Relaxed structures from a DFT study of an adlayer of Cp on Al/Rh-terminated RhAl(110)

They can include metastable forms and reference structures, such as a clean host or a free molecule. Learned potentials proposed many of the starting structures, and made any amorphous part.

A slab (Al56C20H20Rh56), relaxed in rev-vdW-DF2 with the first 56 atoms held:
152
Lattice="14.6469 0 0 -4.8823 12.0831 0 0 0 25" pbc="T T F"
Al 3.662 0 6
Al 10.985 0 6
Rh 1.221 0.863 6
Rh 8.544 0.863 6
Al 6.103 1.726 6
Al 13.426 1.726 6
Rh 3.662 2.589 6
Rh 10.985 2.589 6
Al 1.221 3.452 6
Al 8.544 3.452 6
Rh -1.221 4.315 6
Rh 6.103 4.315 6
Al 3.662 5.178 6
Al 10.985 5.178 6
Rh 1.221 6.042 6
Rh 8.544 6.042 6
Al -1.221 6.905 6
Al 6.103 6.905 6
Rh 3.662 7.768 6
Rh 10.985 7.768 6
Al 1.221 8.631 6
Al 8.544 8.631 6
Rh -1.221 9.494 6
Rh 6.103 9.494 6
Al -3.662 10.357 6
Al 3.662 10.357 6
Rh 1.221 11.22 6
Rh 8.544 11.22 6
Al 0 0 8.114
Al 7.323 0 8.114
Rh 4.882 0.863 8.114
Rh 12.206 0.863 8.114
Al 2.441 1.726 8.114
Al 9.765 1.726 8.114
Rh 0 2.589 8.114
Rh 7.323 2.589 8.114
Al 4.882 3.452 8.114
Al 12.206 3.452 8.114
Rh 2.441 4.315 8.114
Rh 9.765 4.315 8.114
Al 0 5.178 8.114
Al 7.323 5.178 8.114
Rh -2.441 6.042 8.114
Rh 4.882 6.042 8.114
Al 2.441 6.905 8.114
Al 9.765 6.905 8.114
Rh 0 7.768 8.114
Rh 7.323 7.768 8.114
Al -2.441 8.631 8.114
Al 4.882 8.631 8.114
Rh 2.441 9.494 8.114
Rh 9.765 9.494 8.114
Al 0 10.357 8.114
Al 7.323 10.357 8.114
Rh -2.441 11.22 8.114
Rh 4.882 11.22 8.114
Al 3.663 0.001 10.235
Al 10.987 0.001 10.235
Rh 1.22 0.863 10.195
Rh 8.544 0.863 10.195
Al 6.101 1.725 10.235
Al 13.424 1.725 10.235
Rh 3.653 2.611 10.175
Rh 10.977 2.611 10.175
Rh -1.186 4.287 10.213
Rh 6.137 4.287 10.213
Al 3.66 5.17 10.22
Al 10.984 5.17 10.22
Rh 1.236 6.002 10.207
Rh 8.559 6.002 10.207
Al -1.221 6.905 10.215
Al 6.103 6.904 10.215
Rh 3.646 7.807 10.207
Rh 10.97 7.807 10.207
Al 1.222 8.639 10.22
Al 8.545 8.639 10.22
Rh -1.255 9.523 10.213
Rh 6.069 9.523 10.212
Rh 1.229 11.198 10.175
Rh 8.552 11.198 10.175
Al 1.224 3.452 10.283
Al 8.547 3.452 10.283
Al -3.665 10.357 10.283
Al 3.659 10.357 10.283
Rh 4.882 0.863 12.232
Rh 12.206 0.863 12.232
Rh 4.845 6.013 12.181
Rh 12.169 6.013 12.181
Rh 0.037 7.796 12.181
Rh 7.36 7.796 12.181
Al 7.276 0.038 12.302
Al 14.6 0.038 12.302
Al 2.488 1.688 12.302
Al 9.812 1.687 12.302
Al 4.893 3.436 12.334
Al 12.217 3.437 12.334
Al 2.441 6.905 12.3
Al 9.764 6.904 12.3
Al -0.011 10.373 12.334
Al 7.312 10.373 12.334
Rh 0.041 2.574 12.378
Rh 7.365 2.573 12.379
Rh 2.45 4.256 12.396
Rh 9.773 4.256 12.396
Al -0.046 5.257 12.441
Al 7.277 5.258 12.441
Al -2.396 8.551 12.441
Al 4.928 8.552 12.44
Rh 2.432 9.553 12.396
Rh 9.755 9.553 12.395
Rh -2.483 11.235 12.379
Rh 4.841 11.235 12.378
C 0.803 2.675 14.499
C 8.128 2.673 14.498
C 2.045 3.475 14.504
C 9.369 3.475 14.504
C -0.295 3.583 14.511
C 7.029 3.579 14.509
C 1.676 4.853 14.514
C 8.998 4.852 14.514
C 0.201 4.971 14.509
C 7.522 4.968 14.508
C -2.643 8.839 14.508
C 4.682 8.837 14.508
C 3.207 8.956 14.514
C 10.528 8.957 14.513
C -2.148 10.227 14.51
C 5.178 10.225 14.51
C 2.838 10.333 14.505
C 10.159 10.334 14.504
C -3.245 11.135 14.499
C 4.081 11.133 14.499
H 1.696 0.046 14.937
H 9.023 0.044 14.938
H 0.743 1.68 14.937
H 8.07 1.679 14.937
H 2.981 3.093 14.912
H 10.306 3.095 14.912
H -1.29 3.31 14.862
H 6.035 3.305 14.862
H 2.33 5.637 14.895
H 9.651 5.638 14.895
H 2.553 8.171 14.895
H 9.875 8.172 14.895
H -1.153 10.5 14.862
H 6.174 10.497 14.861
H 1.903 10.715 14.913
H 9.223 10.715 14.912
H -0.293 5.73 15.12
H 7.028 5.726 15.121
H -2.149 8.081 15.12
H 5.176 8.078 15.119

A slab (Al56C20H20Rh56), relaxed in rev-vdW-DF2 with the first 56 atoms held:
152
Lattice="14.6469 0 0 -4.8823 12.0831 0 0 0 25" pbc="T T F"
Al 3.662 0 6
Al 10.985 0 6
Rh 1.221 0.863 6
Rh 8.544 0.863 6
Al 6.103 1.726 6
Al 13.426 1.726 6
Rh 3.662 2.589 6
Rh 10.985 2.589 6
Al 1.221 3.452 6
Al 8.544 3.452 6
Rh -1.221 4.315 6
Rh 6.103 4.315 6
Al 3.662 5.178 6
Al 10.985 5.178 6
Rh 1.221 6.042 6
Rh 8.544 6.042 6
Al -1.221 6.905 6
Al 6.103 6.905 6
Rh 3.662 7.768 6
Rh 10.985 7.768 6
Al 1.221 8.631 6
Al 8.544 8.631 6
Rh -1.221 9.494 6
Rh 6.103 9.494 6
Al -3.662 10.357 6
Al 3.662 10.357 6
Rh 1.221 11.22 6
Rh 8.544 11.22 6
Al 0 0 8.114
Al 7.323 0 8.114
Rh 4.882 0.863 8.114
Rh 12.206 0.863 8.114
Al 2.441 1.726 8.114
Al 9.765 1.726 8.114
Rh 0 2.589 8.114
Rh 7.323 2.589 8.114
Al 4.882 3.452 8.114
Al 12.206 3.452 8.114
Rh 2.441 4.315 8.114
Rh 9.765 4.315 8.114
Al 0 5.178 8.114
Al 7.323 5.178 8.114
Rh -2.441 6.042 8.114
Rh 4.882 6.042 8.114
Al 2.441 6.905 8.114
Al 9.765 6.905 8.114
Rh 0 7.768 8.114
Rh 7.323 7.768 8.114
Al -2.441 8.631 8.114
Al 4.882 8.631 8.114
Rh 2.441 9.494 8.114
Rh 9.765 9.494 8.114
Al 0 10.357 8.114
Al 7.323 10.357 8.114
Rh -2.441 11.22 8.114
Rh 4.882 11.22 8.114
Rh 8.565 0.842 10.193
Rh 1.221 0.867 10.194
Al 6.104 1.723 10.218
Rh 3.655 2.605 10.175
Rh 11.001 2.562 10.182
Al 8.549 3.443 10.216
Rh -1.186 4.287 10.193
Rh 6.084 4.334 10.173
Al 10.987 5.173 10.202
Rh 1.238 6.013 10.18
Rh 8.526 6.065 10.17
Al -1.219 6.909 10.222
Rh 3.689 7.755 10.223
Rh 10.972 7.806 10.217
Al 1.223 8.635 10.207
Rh -1.255 9.521 10.223
Rh 6.087 9.474 10.228
Rh 1.216 11.227 10.162
Rh 8.542 11.215 10.178
Al -1.217 12.08 10.249
Al 10.982 -0.001 10.251
Al 13.432 1.736 10.267
Al 1.222 3.451 10.264
Al 3.665 5.177 10.264
Al 6.097 6.904 10.282
Al 8.539 8.62 10.266
Al -3.663 10.353 10.281
Al 3.661 10.357 10.257
Rh 4.898 0.861 12.244
Rh 7.314 2.575 12.207
Rh 9.78 4.318 12.203
Rh 12.203 5.995 12.188
Rh 0.041 7.774 12.193
Rh 2.406 9.507 12.223
Al 14.607 0.042 12.292
Rh 12.19 0.835 12.326
Al 2.497 1.689 12.31
Al 12.201 3.444 12.339
Rh 2.438 4.286 12.331
Al 7.377 5.096 12.312
Al 2.441 6.914 12.331
Al 9.787 6.871 12.332
Al 7.333 10.308 12.266
Rh 4.917 11.272 12.349
Al 7.315 0.005 12.362
Rh 0.058 2.599 12.385
Al 4.902 3.416 12.372
Al -0.021 5.24 12.418
Rh 4.91 6 12.363
Rh 7.326 7.685 12.382
Rh 9.748 9.527 12.373
Al 0.001 10.364 12.361
Rh -2.502 11.235 12.384
Al 9.727 1.803 12.461
Al -2.372 8.528 12.495
Al 4.804 8.697 12.549
C 5.979 11.444 14.417
C 11.675 0.583 14.51
C 1.268 2.907 14.465
C 1.965 4.189 14.537
C 5.741 5.895 14.476
C 6.991 6.674 14.471
C 4.656 6.821 14.515
C 6.652 8.059 14.522
C -2.671 8.929 14.54
C 10.501 8.958 14.517
C -2.251 10.345 14.519
C 10.046 10.31 14.483
C -3.408 11.183 14.479
C -0.139 3.131 14.633
C 5.172 8.207 14.554
C 4.603 11.796 14.621
H 1.775 1.979 14.736
H 6.381 10.476 14.707
H 5.698 4.871 14.848
H 7.935 6.26 14.83
H 1.447 0.1 14.909
C 9.45 1.133 14.928
C 10.744 1.636 14.885
H 2.975 4.252 14.948
C -0.304 4.552 14.905
C 0.94 5.167 14.866
H 3.664 6.562 14.885
H 9.895 8.128 14.882
H 9.092 10.641 14.897
H -1.288 10.679 14.905
H 3.825 11.093 14.916
H 12.674 0.539 14.955
H -0.843 2.373 14.971
H 1.12 6.229 15.036
H 7.333 8.79 14.96
H 11.021 2.672 15.081
H -1.255 5.044 15.108
H 8.551 1.701 15.159
H -2.149 8.214 15.179
H 4.724 8.9 15.277

A slab (Al56C20H20Rh56), relaxed in rev-vdW-DF2 with the first 56 atoms held:
152
Lattice="14.6469 0 0 -4.8823 12.0831 0 0 0 25" pbc="T T F"
Al 3.662 0 6
Al 10.985 0 6
Rh 1.221 0.863 6
Rh 8.544 0.863 6
Al 6.103 1.726 6
Al 13.426 1.726 6
Rh 3.662 2.589 6
Rh 10.985 2.589 6
Al 1.221 3.452 6
Al 8.544 3.452 6
Rh -1.221 4.315 6
Rh 6.103 4.315 6
Al 3.662 5.178 6
Al 10.985 5.178 6
Rh 1.221 6.042 6
Rh 8.544 6.042 6
Al -1.221 6.905 6
Al 6.103 6.905 6
Rh 3.662 7.768 6
Rh 10.985 7.768 6
Al 1.221 8.631 6
Al 8.544 8.631 6
Rh -1.221 9.494 6
Rh 6.103 9.494 6
Al -3.662 10.357 6
Al 3.662 10.357 6
Rh 1.221 11.22 6
Rh 8.544 11.22 6
Al 0 0 8.114
Al 7.323 0 8.114
Rh 4.882 0.863 8.114
Rh 12.206 0.863 8.114
Al 2.441 1.726 8.114
Al 9.765 1.726 8.114
Rh 0 2.589 8.114
Rh 7.323 2.589 8.114
Al 4.882 3.452 8.114
Al 12.206 3.452 8.114
Rh 2.441 4.315 8.114
Rh 9.765 4.315 8.114
Al 0 5.178 8.114
Al 7.323 5.178 8.114
Rh -2.441 6.042 8.114
Rh 4.882 6.042 8.114
Al 2.441 6.905 8.114
Al 9.765 6.905 8.114
Rh 0 7.768 8.114
Rh 7.323 7.768 8.114
Al -2.441 8.631 8.114
Al 4.882 8.631 8.114
Rh 2.441 9.494 8.114
Rh 9.765 9.494 8.114
Al 0 10.357 8.114
Al 7.323 10.357 8.114
Rh -2.441 11.22 8.114
Rh 4.882 11.22 8.114
Rh 1.229 0.843 10.176
Rh 8.551 0.84 10.178
Al 6.103 1.728 10.236
Al 13.429 1.729 10.239
Rh 3.661 2.59 10.185
Rh 10.985 2.589 10.195
Al 1.214 3.454 10.236
Al 8.543 3.451 10.237
Rh -1.228 4.338 10.178
Rh 6.093 4.34 10.177
Rh 1.244 6.02 10.184
Rh 8.579 6.012 10.213
Al -1.218 6.899 10.226
Al 6.099 6.897 10.221
Rh 3.678 7.734 10.194
Rh 11.002 7.729 10.207
Al 1.218 8.632 10.219
Al 8.544 8.631 10.215
Rh -1.232 9.531 10.214
Rh 6.085 9.532 10.209
Al -3.659 10.365 10.22
Al 3.658 10.362 10.227
Rh 1.188 11.246 10.223
Rh 8.509 11.248 10.212
Al 3.659 0.001 10.286
Al 3.665 5.18 10.269
Al 10.989 5.179 10.282
Al 6.099 12.082 10.283
Rh 0.004 2.592 12.237
Rh 7.324 2.591 12.232
Rh -0.01 7.73 12.198
Rh 7.285 7.736 12.179
Rh 2.478 9.489 12.201
Rh 9.803 9.522 12.181
Al 7.311 0.01 12.337
Al 14.638 0.019 12.33
Al 2.399 1.78 12.308
Al 9.718 1.764 12.303
Al 4.924 3.424 12.295
Al 12.256 3.414 12.303
Rh 2.476 4.321 12.341
Al 7.335 5.16 12.336
Al -2.433 8.629 12.303
Al 4.88 8.627 12.309
Rh 4.836 0.893 12.38
Rh 12.16 0.877 12.38
Rh 9.812 4.3 12.379
Al 0.021 5.16 12.356
Rh 4.878 5.995 12.397
Rh 12.217 5.99 12.391
Al 2.408 6.939 12.403
Al 9.72 6.984 12.442
Al 7.373 10.277 12.435
Rh -2.451 11.276 12.393
Rh 4.87 11.271 12.395
Al 0.055 10.273 12.471
C 2.779 0.009 14.49
C 11.386 0.761 14.5
C 3.994 0.853 14.485
C 10.589 4.402 14.495
C 2.828 4.737 14.53
C 4.267 5.032 14.464
C 11.825 5.213 14.501
C 9.482 5.3 14.507
C 11.443 6.587 14.511
C 9.966 6.693 14.507
C 7.135 10.557 14.503
C -1.689 10.728 14.512
C -0.207 10.656 14.515
C 5.659 10.656 14.512
C 5.272 12.029 14.506
C 7.614 11.952 14.507
C 0.244 12.068 14.502
C 4.459 6.442 14.634
H 5.024 4.294 14.745
H 13.487 0.153 14.862
H 6.1 0.291 14.885
H 9.215 0.314 14.918
H 1.832 0.364 14.897
H 11.433 1.755 14.94
H 3.999 1.86 14.905
H 10.539 3.408 14.935
H -1.883 4.839 14.91
H 8.491 5.018 14.864
C 2.194 6.006 14.852
C 3.145 7.018 14.892
H -2.558 7.378 14.891
H -2.315 9.928 14.905
H 5.019 9.858 14.889
H 2.463 3.809 14.974
H 1.126 6.138 15.026
H 5.392 6.894 14.969
H 9.469 7.444 15.126
H 2.95 8.07 15.104
H 7.64 9.803 15.111
H 0.291 9.942 15.177

A slab (Al56C20H20Rh56), relaxed in rev-vdW-DF2 with the first 56 atoms held:
152
Lattice="14.6469 0 0 -4.8823 12.0831 0 0 0 25" pbc="T T F"
Al 3.662 0 6
Al 10.985 0 6
Rh 1.221 0.863 6
Rh 8.544 0.863 6
Al 6.103 1.726 6
Al 13.426 1.726 6
Rh 3.662 2.589 6
Rh 10.985 2.589 6
Al 1.221 3.452 6
Al 8.544 3.452 6
Rh -1.221 4.315 6
Rh 6.103 4.315 6
Al 3.662 5.178 6
Al 10.985 5.178 6
Rh 1.221 6.042 6
Rh 8.544 6.042 6
Al -1.221 6.905 6
Al 6.103 6.905 6
Rh 3.662 7.768 6
Rh 10.985 7.768 6
Al 1.221 8.631 6
Al 8.544 8.631 6
Rh -1.221 9.494 6
Rh 6.103 9.494 6
Al -3.662 10.357 6
Al 3.662 10.357 6
Rh 1.221 11.22 6
Rh 8.544 11.22 6
Al 0 0 8.114
Al 7.323 0 8.114
Rh 4.882 0.863 8.114
Rh 12.206 0.863 8.114
Al 2.441 1.726 8.114
Al 9.765 1.726 8.114
Rh 0 2.589 8.114
Rh 7.323 2.589 8.114
Al 4.882 3.452 8.114
Al 12.206 3.452 8.114
Rh 2.441 4.315 8.114
Rh 9.765 4.315 8.114
Al 0 5.178 8.114
Al 7.323 5.178 8.114
Rh -2.441 6.042 8.114
Rh 4.882 6.042 8.114
Al 2.441 6.905 8.114
Al 9.765 6.905 8.114
Rh 0 7.768 8.114
Rh 7.323 7.768 8.114
Al -2.441 8.631 8.114
Al 4.882 8.631 8.114
Rh 2.441 9.494 8.114
Rh 9.765 9.494 8.114
Al 0 10.357 8.114
Al 7.323 10.357 8.114
Rh -2.441 11.22 8.114
Rh 4.882 11.22 8.114
Al 10.981 0.006 10.216
Rh 1.26 0.841 10.217
Rh 8.526 0.893 10.201
Al 13.423 1.729 10.2
Rh 3.678 2.551 10.217
Rh 10.96 2.607 10.177
Al 1.224 3.454 10.221
Rh -1.239 4.348 10.186
Rh 6.113 4.295 10.183
Al 3.661 5.183 10.21
Rh 1.197 6.064 10.181
Rh 8.551 6.057 10.226
Al 6.095 6.908 10.245
Rh 3.663 7.769 10.167
Rh 10.966 7.759 10.233
Al 1.235 8.628 10.24
Rh -1.22 9.496 10.18
Rh 6.12 9.466 10.177
Al 3.664 10.356 10.216
Rh 1.212 11.238 10.179
Rh 8.564 11.198 10.166
Al 3.662 0.001 10.277
Al 6.103 1.724 10.279
Al 8.536 3.447 10.256
Al 10.983 5.183 10.284
Al -1.224 6.903 10.253
Al 8.548 8.625 10.282
Al -3.666 10.36 10.262
Rh 12.218 0.872 12.2
Rh -0.039 2.597 12.188
Rh 2.46 4.359 12.19
Rh 4.859 6.043 12.238
Rh 2.459 9.505 12.237
Rh 4.875 11.206 12.206
Al -0.015 0.039 12.327
Al 12.197 3.437 12.331
Rh 9.718 4.258 12.322
Al 7.271 5.22 12.288
Rh -0.025 7.769 12.323
Al -2.471 8.661 12.268
Al 0.053 10.305 12.308
Al 7.273 10.431 12.307
Rh 4.88 0.814 12.373
Rh 7.337 2.617 12.381
Al 4.866 3.473 12.354
Al 0.06 5.133 12.419
Rh -2.383 6.059 12.362
Al 2.442 6.926 12.371
Rh 7.312 7.801 12.37
Al 4.862 8.633 12.379
Rh 9.705 9.544 12.371
Rh -2.391 11.194 12.376
Al 2.464 12.067 12.356
Al 9.82 1.655 12.471
Al 2.373 1.831 12.503
Al 9.808 6.823 12.56
C -1.781 7.033 14.434
C 4.131 1.343 14.52
C 2.654 1.393 14.539
C 7.847 3.512 14.472
C 9.263 3.912 14.518
C -0.346 7.345 14.512
C 8.015 7.357 14.533
C 7.5 8.687 14.467
C 9.845 8.833 14.505
C 8.649 9.611 14.452
C -1.519 11.21 14.49
C -2.663 12.064 14.515
C -0.316 12.068 14.492
C -1.951 5.62 14.609
C 9.496 7.388 14.558
C 7.775 2.095 14.652
H -2.539 7.756 14.731
H 7.039 4.188 14.76
H 6.519 8.983 14.838
H 8.569 10.639 14.808
C 9.124 1.621 14.92
H 4.739 2.167 14.894
C 9.993 2.705 14.864
H 9.547 4.878 14.936
C -0.634 5.065 14.888
H 11.767 5.151 14.93
C 0.303 6.089 14.851
H 7.434 6.527 14.934
H 0.006 8.283 14.947
H 10.761 9.233 14.941
H -1.503 10.196 14.891
H -3.639 11.75 14.887
H 0.642 11.717 14.879
H 6.882 1.56 14.965
H 11.068 2.655 15.039
H 1.372 5.973 15.033
H 9.394 0.591 15.146
H -0.431 4.017 15.105
H 2.146 2.107 15.191
H 10.007 6.777 15.314

A slab (Al56C25H25Rh56), relaxed in rev-vdW-DF2 with the first 56 atoms held:
162
Lattice="14.6469 0 0 -4.8823 12.0831 0 0 0 25" pbc="T T F"
Al 3.662 0 6
Al 10.985 0 6
Rh 1.221 0.863 6
Rh 8.544 0.863 6
Al 6.103 1.726 6
Al 13.426 1.726 6
Rh 3.662 2.589 6
Rh 10.985 2.589 6
Al 1.221 3.452 6
Al 8.544 3.452 6
Rh -1.221 4.315 6
Rh 6.103 4.315 6
Al 3.662 5.178 6
Al 10.985 5.178 6
Rh 1.221 6.042 6
Rh 8.544 6.042 6
Al -1.221 6.905 6
Al 6.103 6.905 6
Rh 3.662 7.768 6
Rh 10.985 7.768 6
Al 1.221 8.631 6
Al 8.544 8.631 6
Rh -1.221 9.494 6
Rh 6.103 9.494 6
Al -3.662 10.357 6
Al 3.662 10.357 6
Rh 1.221 11.22 6
Rh 8.544 11.22 6
Al 0 0 8.114
Al 7.323 0 8.114
Rh 4.882 0.863 8.114
Rh 12.206 0.863 8.114
Al 2.441 1.726 8.114
Al 9.765 1.726 8.114
Rh 0 2.589 8.114
Rh 7.323 2.589 8.114
Al 4.882 3.452 8.114
Al 12.206 3.452 8.114
Rh 2.441 4.315 8.114
Rh 9.765 4.315 8.114
Al 0 5.178 8.114
Al 7.323 5.178 8.114
Rh -2.441 6.042 8.114
Rh 4.882 6.042 8.114
Al 2.441 6.905 8.114
Al 9.765 6.905 8.114
Rh 0 7.768 8.114
Rh 7.323 7.768 8.114
Al -2.441 8.631 8.114
Al 4.882 8.631 8.114
Rh 2.441 9.494 8.114
Rh 9.765 9.494 8.114
Al 0 10.357 8.114
Al 7.323 10.357 8.114
Rh -2.441 11.22 8.114
Rh 4.882 11.22 8.114
Rh 1.228 0.861 10.171
Rh 8.56 0.873 10.224
Al 13.433 1.743 10.228
Rh 3.675 2.594 10.229
Rh 10.992 2.563 10.212
Al 8.546 3.446 10.247
Al 1.228 3.462 10.244
Rh -1.197 4.304 10.175
Rh 6.088 4.298 10.223
Al 10.983 5.182 10.2
Rh 1.233 6.018 10.184
Rh 8.522 6.066 10.168
Al -1.223 6.908 10.214
Rh 3.691 7.753 10.21
Rh 10.969 7.799 10.191
Al 1.226 8.628 10.203
Rh -1.25 9.513 10.195
Rh 6.094 9.482 10.229
Rh 1.209 11.239 10.163
Rh 8.544 11.216 10.17
Al -1.226 12.064 10.244
Al 10.99 0.01 10.259
Al 6.094 1.723 10.26
Al 3.657 5.171 10.279
Al 6.098 6.905 10.267
Al 8.543 8.62 10.258
Al -3.66 10.35 10.255
Al 3.675 10.353 10.255
Rh 9.779 4.364 12.207
Rh 12.193 6.035 12.192
Rh 0.009 7.771 12.196
Rh 2.404 9.495 12.212
Al 0.001 0.036 12.251
Rh 4.879 0.788 12.329
Rh 12.273 0.881 12.313
Al 2.457 1.685 12.261
Rh 0.036 2.598 12.302
Al 12.208 3.492 12.313
Al 7.363 5.125 12.278
Rh 4.896 6.06 12.341
Al 2.417 6.926 12.337
Rh 9.776 9.529 12.334
Al -0.003 10.306 12.332
Al 7.364 10.31 12.271
Al 2.48 12.019 12.279
Rh 7.264 2.546 12.351
Rh 2.373 4.309 12.352
Al -0.063 5.243 12.437
Al 9.788 6.907 12.35
Rh 7.331 7.704 12.374
Rh -2.499 11.188 12.37
Rh 4.977 11.279 12.365
Al 9.735 1.848 12.527
Al -2.403 8.556 12.48
Al 4.804 8.716 12.539
Al 4.805 3.503 12.559
C 12.189 0.209 14.425
C 5.81 0.623 14.389
C 6.989 1.509 14.385
C 1.68 3.175 14.424
C 6.185 11.341 14.408
C 10.162 1.443 14.549
C 4.65 1.45 14.465
C 11.628 1.518 14.478
C 6.532 2.857 14.501
C 0.239 2.979 14.525
C 5.689 6.01 14.452
C 6.972 6.73 14.456
C 4.652 6.984 14.526
C 6.693 8.125 14.523
C 10.204 9.932 14.533
C -3.475 11.044 14.48
C 4.965 12.075 14.509
C 5.048 2.878 14.551
C 1.976 4.564 14.624
C 5.223 8.328 14.572
H 2.385 2.384 14.672
C -2.166 10.49 14.652
H 7.935 1.19 14.796
H 12.178 2.396 14.815
H 7.899 6.279 14.815
H 6.283 10.341 14.807
H 0.983 11.678 14.753
H 8.289 12.029 14.818
H -3.738 12.057 14.796
H 3.72 1.079 14.894
H -0.176 2.048 14.917
H 7.158 3.63 14.947
C -0.302 4.276 14.903
H 2.949 4.923 14.947
H 5.586 5.012 14.854
C 0.719 5.213 14.95
H 3.64 6.782 14.871
H 7.418 8.824 14.939
C 10.974 8.754 14.856
C -2.312 9.067 14.898
H 9.205 10.078 14.949
H 10.55 7.767 15.044
H -1.286 11.056 14.951
H 4.079 11.631 14.963
H -1.356 4.487 15.09
H -1.501 8.387 15.147
H 9.648 2.109 15.249
H 0.602 6.274 15.17
H 4.773 9.066 15.243
H 4.564 3.467 15.341

A slab (Al56C25H25Rh56), relaxed in rev-vdW-DF2 with the first 56 atoms held:
162
Lattice="14.6469 0 0 -4.8823 12.0831 0 0 0 25" pbc="T T F"
Al 3.662 0 6
Al 10.985 0 6
Rh 1.221 0.863 6
Rh 8.544 0.863 6
Al 6.103 1.726 6
Al 13.426 1.726 6
Rh 3.662 2.589 6
Rh 10.985 2.589 6
Al 1.221 3.452 6
Al 8.544 3.452 6
Rh -1.221 4.315 6
Rh 6.103 4.315 6
Al 3.662 5.178 6
Al 10.985 5.178 6
Rh 1.221 6.042 6
Rh 8.544 6.042 6
Al -1.221 6.905 6
Al 6.103 6.905 6
Rh 3.662 7.768 6
Rh 10.985 7.768 6
Al 1.221 8.631 6
Al 8.544 8.631 6
Rh -1.221 9.494 6
Rh 6.103 9.494 6
Al -3.662 10.357 6
Al 3.662 10.357 6
Rh 1.221 11.22 6
Rh 8.544 11.22 6
Al 0 0 8.114
Al 7.323 0 8.114
Rh 4.882 0.863 8.114
Rh 12.206 0.863 8.114
Al 2.441 1.726 8.114
Al 9.765 1.726 8.114
Rh 0 2.589 8.114
Rh 7.323 2.589 8.114
Al 4.882 3.452 8.114
Al 12.206 3.452 8.114
Rh 2.441 4.315 8.114
Rh 9.765 4.315 8.114
Al 0 5.178 8.114
Al 7.323 5.178 8.114
Rh -2.441 6.042 8.114
Rh 4.882 6.042 8.114
Al 2.441 6.905 8.114
Al 9.765 6.905 8.114
Rh 0 7.768 8.114
Rh 7.323 7.768 8.114
Al -2.441 8.631 8.114
Al 4.882 8.631 8.114
Rh 2.441 9.494 8.114
Rh 9.765 9.494 8.114
Al 0 10.357 8.114
Al 7.323 10.357 8.114
Rh -2.441 11.22 8.114
Rh 4.882 11.22 8.114
Rh 1.228 0.861 10.171
Rh 8.56 0.872 10.224
Al 13.433 1.743 10.228
Rh 3.675 2.594 10.229
Rh 10.992 2.562 10.212
Al 8.546 3.446 10.246
Al 1.228 3.462 10.244
Rh -1.197 4.304 10.175
Rh 6.088 4.298 10.223
Al 10.983 5.182 10.2
Rh 1.233 6.018 10.184
Rh 8.522 6.066 10.168
Al -1.223 6.908 10.214
Rh 3.69 7.753 10.21
Rh 10.97 7.799 10.19
Al 1.226 8.628 10.203
Rh -1.25 9.514 10.195
Rh 6.094 9.482 10.229
Rh 1.209 11.239 10.163
Rh 8.544 11.216 10.171
Al -1.226 12.064 10.244
Al 10.99 0.009 10.259
Al 6.094 1.723 10.26
Al 3.656 5.171 10.28
Al 6.098 6.905 10.266
Al 8.543 8.62 10.258
Al -3.66 10.35 10.255
Al 3.674 10.353 10.255
Rh 9.779 4.364 12.207
Rh 12.193 6.035 12.192
Rh 0.009 7.772 12.196
Rh 2.404 9.495 12.213
Al 0 0.036 12.251
Rh 4.879 0.789 12.33
Rh 12.272 0.879 12.313
Al 2.457 1.686 12.261
Rh 0.034 2.598 12.302
Al 12.207 3.491 12.313
Al 7.363 5.125 12.278
Rh 4.896 6.059 12.341
Al 2.417 6.926 12.337
Rh 9.777 9.528 12.333
Al -0.003 10.307 12.332
Al 7.365 10.31 12.271
Al 2.48 12.019 12.279
Rh 7.264 2.546 12.351
Rh 2.371 4.308 12.352
Al -0.063 5.243 12.437
Al 9.788 6.907 12.35
Rh 7.331 7.704 12.374
Rh -2.5 11.19 12.372
Rh 4.976 11.278 12.365
Al 9.735 1.847 12.527
Al -2.403 8.556 12.479
Al 4.803 8.715 12.539
Al 4.805 3.503 12.559
C 12.188 0.2 14.424
C 5.812 0.625 14.389
C 6.991 1.511 14.385
C 1.67 3.167 14.425
C 6.181 11.336 14.406
C 10.164 1.44 14.547
C 4.653 1.453 14.466
C 11.631 1.511 14.476
C 6.535 2.858 14.501
C 0.228 2.978 14.525
C 5.69 6.007 14.451
C 6.973 6.729 14.456
C 4.651 6.979 14.525
C 6.691 8.124 14.523
C 10.211 9.909 14.534
C -3.489 11.038 14.479
C 4.963 12.074 14.507
C 5.05 2.88 14.551
C 1.972 4.554 14.627
C 5.22 8.324 14.572
C -2.168 10.511 14.646
H 2.371 2.372 14.673
H 7.938 1.192 14.795
H 12.183 2.387 14.816
H 7.9 6.279 14.815
H 6.276 10.336 14.807
H 0.984 11.68 14.753
H -3.771 12.046 14.792
H 8.287 12.016 14.816
H 3.721 1.084 14.894
H -0.192 2.048 14.916
H 7.161 3.632 14.946
C -0.308 4.276 14.903
H 5.589 5.008 14.852
H 3.64 6.774 14.87
C 11.006 8.745 14.857
H 7.415 8.823 14.939
C -2.287 9.085 14.895
H -1.302 11.094 14.948
H 2.946 4.91 14.95
C 0.718 5.209 14.952
H 10.602 7.75 15.043
H 9.212 10.037 14.954
H 4.077 11.632 14.962
H -1.36 4.493 15.09
H -1.462 8.42 15.141
H 9.653 2.106 15.25
H 0.607 6.27 15.174
H 4.769 9.06 15.243
H 4.567 3.469 15.341
